Relaxed surfaces of NiCo3Sn6Te6 (R-3)

Miller indices refer to the conventional cell with roughly a = 13.0 Å, c = 15.8 Å. A slab's termination, or an adsorbate's site, needn't be the most stable one. Unless it was free, the lattice is the bulk crystal's, which may come from another functional.

A (10-11) slab (6 Co, 2 Ni, 12 Sn and 12 Te atoms), relaxed in RPBE with the first 16 atoms held:
32
Lattice="9.3216 0 0 -0.0456 9.3215 0 0 0 22.1654" pbc="T T F"
Te 4.544 1.438 5.751
Te 7.768 9.248 5.983
Sn 4.529 7.689 6.131
Sn 1.376 9.221 6.361
Co 6.784 2.108 6.844
Ni 2.329 2.241 6.833
Co 6.909 7.011 6.783
Co 2.22 6.937 6.946
Sn 6.126 4.574 7.198
Sn 9.18 2.943 7.33
Te 9.188 6.06 7.429
Te 3.134 4.584 7.492
Te 6.112 1.405 9.117
Sn 6.238 7.729 9.053
Te 3.073 7.825 9.092
Sn 2.947 1.5 9.156
Te -0.003 3.106 10.428
Te 6.05 4.617 10.535
Sn 0.004 6.252 10.597
Sn 3.059 4.631 10.879
Co 6.996 2.337 11.378
Ni 6.899 6.923 11.443
Co 2.339 7.02 11.367
Co 2.246 2.261 11.497
Sn 7.803 9.305 11.704
Sn 4.631 1.495 12.031
Te 1.326 9.244 12.248
Te 4.602 7.829 12.497
Sn 8.1 3.392 13.413
Sn 1.629 6.218 13.777
Te 7.881 6.275 13.766
Te 1.676 3.167 13.875

A (10-11) slab with H added as an adsorbate (6 Co, 1 H, 2 Ni, 12 Sn and 12 Te atoms), relaxed in RPBE with the first 16 atoms held:
33
Lattice="9.3216 0 0 -0.0456 9.3215 0 0 0 22.1654" pbc="T T F"
Te 1.671 3.143 5.782
Sn 1.599 6.153 5.892
Te 7.873 6.275 5.881
Sn 8.038 3.35 6.167
Te 4.59 7.838 7.153
Te 1.308 9.26 7.425
Sn 4.609 1.501 7.632
Sn 7.828 0.001 7.948
Co 2.231 2.279 8.182
Ni 6.902 6.936 8.21
Co 2.31 7.011 8.248
Co 6.962 2.344 8.284
Sn 3.056 4.632 8.868
Sn -0.018 6.283 9.015
Te 9.28 3.118 9.111
Te 6.046 4.632 9.091
Sn 2.931 1.482 10.482
Te 3.076 7.837 10.499
Te 6.069 1.43 10.557
Sn 6.175 7.743 10.573
Te 3.123 4.603 12.141
Sn 9.18 2.98 12.316
Te 9.176 6.085 12.25
Sn 6.105 4.626 12.429
Co 2.223 6.969 12.661
Ni 2.322 2.259 12.808
Co 6.891 7.054 12.839
Co 6.806 2.213 12.857
Sn 1.365 9.245 13.274
Sn 4.512 7.757 13.498
Te 7.753 9.272 13.66
Te 4.514 1.459 13.934
H 7.189 2.872 14.152

A (10-11) slab with H added as an adsorbate (6 Co, 1 H, 2 Ni, 12 Sn and 12 Te atoms), relaxed in RPBE with the first 16 atoms held:
33
Lattice="9.3216 0 0 -0.0456 9.3215 0 0 0 22.1654" pbc="T T F"
Te 1.671 3.143 5.782
Sn 1.599 6.153 5.892
Te 7.873 6.275 5.881
Sn 8.038 3.35 6.167
Te 4.59 7.838 7.153
Te 1.308 9.26 7.425
Sn 4.609 1.501 7.632
Sn 7.828 0.001 7.948
Co 2.231 2.279 8.182
Ni 6.902 6.936 8.21
Co 2.31 7.011 8.248
Co 6.962 2.344 8.284
Sn 3.056 4.632 8.868
Sn -0.018 6.283 9.015
Te 9.28 3.118 9.111
Te 6.046 4.632 9.091
Sn 2.919 1.502 10.485
Te 3.11 7.848 10.492
Te 6.072 1.431 10.58
Sn 6.192 7.721 10.588
Te 3.124 4.614 12.108
Te 9.186 6.079 12.247
Sn 9.133 2.982 12.31
Sn 6.096 4.607 12.483
Co 2.23 6.942 12.653
Co 6.755 2.133 12.847
Ni 2.228 2.267 12.826
Co 6.902 7.045 12.868
Sn 1.349 9.216 13.19
Sn 4.511 7.754 13.511
Te 7.756 9.276 13.721
Te 4.524 1.462 13.97
H 1.431 2.612 14.081

A (10-11) slab with O added as an adsorbate (6 Co, 2 Ni, 1 O, 12 Sn and 12 Te atoms), relaxed in RPBE with the first 16 atoms held:
33
Lattice="9.3216 0 0 -0.0456 9.3215 0 0 0 22.1654" pbc="T T F"
Te 1.671 3.143 5.782
Sn 1.599 6.153 5.892
Te 7.873 6.275 5.881
Sn 8.038 3.35 6.167
Te 4.59 7.838 7.153
Te 1.308 9.26 7.425
Sn 4.609 1.501 7.632
Sn 7.828 0.001 7.948
Co 2.231 2.279 8.182
Ni 6.902 6.936 8.21
Co 2.31 7.011 8.248
Co 6.962 2.344 8.284
Sn 3.056 4.632 8.868
Sn -0.018 6.283 9.015
Te 9.28 3.118 9.111
Te 6.046 4.632 9.091
Sn 2.955 1.484 10.475
Te 3.113 7.83 10.483
Te 6.103 1.458 10.6
Sn 6.218 7.717 10.626
Te 3.094 4.613 12.114
Te 9.15 6.08 12.193
Sn 9.179 2.968 12.371
Co 2.177 6.979 12.621
Sn 6.004 4.575 12.693
Ni 2.364 2.249 12.82
Co 6.768 2.138 12.906
Co 6.885 7.028 12.949
Sn 1.325 9.263 13.214
Sn 4.421 7.738 13.625
Te 7.744 9.308 13.709
Te 4.546 1.568 14.051
O 5.699 6.124 14.208

A (10-11) slab with O added as an adsorbate (6 Co, 2 Ni, 1 O, 12 Sn and 12 Te atoms), relaxed in RPBE with the first 16 atoms held:
33
Lattice="9.3216 0 0 -0.0456 9.3215 0 0 0 22.1654" pbc="T T F"
Te 1.671 3.143 5.782
Sn 1.599 6.153 5.892
Te 7.873 6.275 5.881
Sn 8.038 3.35 6.167
Te 4.59 7.838 7.153
Te 1.308 9.26 7.425
Sn 4.609 1.501 7.632
Sn 7.828 0.001 7.948
Co 2.231 2.279 8.182
Ni 6.902 6.936 8.21
Co 2.31 7.011 8.248
Co 6.962 2.344 8.284
Sn 3.056 4.632 8.868
Sn -0.018 6.283 9.015
Te 9.28 3.118 9.111
Te 6.046 4.632 9.091
Te 6.06 1.401 10.545
Sn 2.922 1.461 10.458
Te 3.117 7.808 10.54
Sn 6.188 7.683 10.611
Te 3.007 4.624 12.113
Te 9.064 6.083 12.158
Sn 9.062 2.969 12.347
Sn 5.979 4.524 12.333
Co 2.036 7.009 12.584
Co 6.676 2.093 12.825
Ni 2.226 2.266 12.756
Co 6.834 6.937 12.918
Sn 1.127 9.3 13.076
Te 7.657 9.285 13.749
Te 4.411 1.502 13.928
O 5.49 6.675 14.096
Sn 3.813 7.803 14.184

A (10-11) slab with O added as an adsorbate (6 Co, 2 Ni, 1 O, 12 Sn and 12 Te atoms), relaxed in RPBE with the first 16 atoms held:
33
Lattice="9.3216 0 0 -0.0456 9.3215 0 0 0 22.1654" pbc="T T F"
Te 1.671 3.143 5.782
Sn 1.599 6.153 5.892
Te 7.873 6.275 5.881
Sn 8.038 3.35 6.167
Te 4.59 7.838 7.153
Te 1.308 9.26 7.425
Sn 4.609 1.501 7.632
Sn 7.828 0.001 7.948
Co 2.231 2.279 8.182
Ni 6.902 6.936 8.21
Co 2.31 7.011 8.248
Co 6.962 2.344 8.284
Sn 3.056 4.632 8.868
Sn -0.018 6.283 9.015
Te 9.28 3.118 9.111
Te 6.046 4.632 9.091
Sn 2.932 1.49 10.476
Te 3.084 7.848 10.503
Te 6.072 1.435 10.575
Sn 6.182 7.749 10.583
Te 3.141 4.633 12.089
Te 9.211 6.103 12.217
Sn 9.185 2.98 12.356
Sn 6.177 4.633 12.373
Co 2.251 6.968 12.668
Co 6.764 2.168 12.826
Ni 2.339 2.31 12.788
Co 6.932 7.056 12.837
Sn 1.454 9.263 13.316
Sn 4.546 7.535 13.627
Te 7.765 9.299 13.619
Te 4.554 1.892 13.986
O 4.369 0.021 14.655

A (10-11) slab (6 Co, 2 Ni, 12 Sn and 12 Te atoms), relaxed in RPBE with the first 16 atoms held:
32
Lattice="9.3216 0 0 -0.0456 9.3215 0 0 0 22.1654" pbc="T T F"
Te 1.671 3.143 5.782
Sn 1.599 6.153 5.892
Te 7.873 6.275 5.881
Sn 8.038 3.35 6.167
Te 4.59 7.838 7.153
Te 1.308 9.26 7.425
Sn 4.609 1.501 7.632
Sn 7.828 0.001 7.948
Co 2.231 2.279 8.182
Ni 6.902 6.936 8.21
Co 2.31 7.011 8.248
Co 6.962 2.344 8.284
Sn 3.056 4.632 8.868
Sn -0.018 6.283 9.015
Te 9.28 3.118 9.111
Te 6.046 4.632 9.091
Sn 2.933 1.487 10.472
Te 3.092 7.838 10.497
Te 6.095 1.436 10.571
Sn 6.201 7.728 10.589
Te 3.13 4.601 12.14
Te 9.183 6.085 12.226
Sn 9.175 2.965 12.341
Sn 6.113 4.596 12.47
Co 2.226 6.964 12.657
Co 6.778 2.133 12.834
Ni 2.327 2.257 12.798
Co 6.898 7.035 12.865
Sn 1.374 9.238 13.258
Sn 4.517 7.718 13.508
Te 7.765 9.267 13.676
Te 4.53 1.46 13.92
